Relaxed crystal structures

MnFeIn2 (P4/mmm), relaxed in r2SCAN:
{"group": "P4/mmm", "cell": {"a": 4.152, "c": 4.03}, "sites": [["Mn", "1a", 0, 0, 0], ["Fe", "1c", 0.5, 0.5, 0], ["In", "2e", 0, 0.5, 0.5]]}

MnRuAl2 (P4/mmm), relaxed in r2SCAN:
{"group": "P4/mmm", "cell": {"a": 4.167, "c": 3.088}, "sites": [["Mn", "1a", 0, 0, 0], ["Ru", "1c", 0.5, 0.5, 0], ["Al", "2e", 0, 0.5, 0.5]]}

MnFeAl2 (P4/mmm), no spin, relaxed in r2SCAN:
{"group": "P4/mmm", "cell": {"a": 4.09, "c": 2.816}, "sites": [["Mn", "1a", 0, 0, 0], ["Fe", "1c", 0.5, 0.5, 0], ["Al", "2e", 0, 0.5, 0.5]]}

MnRuGa2 (P4/mmm), relaxed in r2SCAN:
{"group": "P4/mmm", "cell": {"a": 4.161, "c": 3.154}, "sites": [["Mn", "1a", 0, 0, 0], ["Ru", "1c", 0.5, 0.5, 0], ["Ga", "2e", 0, 0.5, 0.5]]}
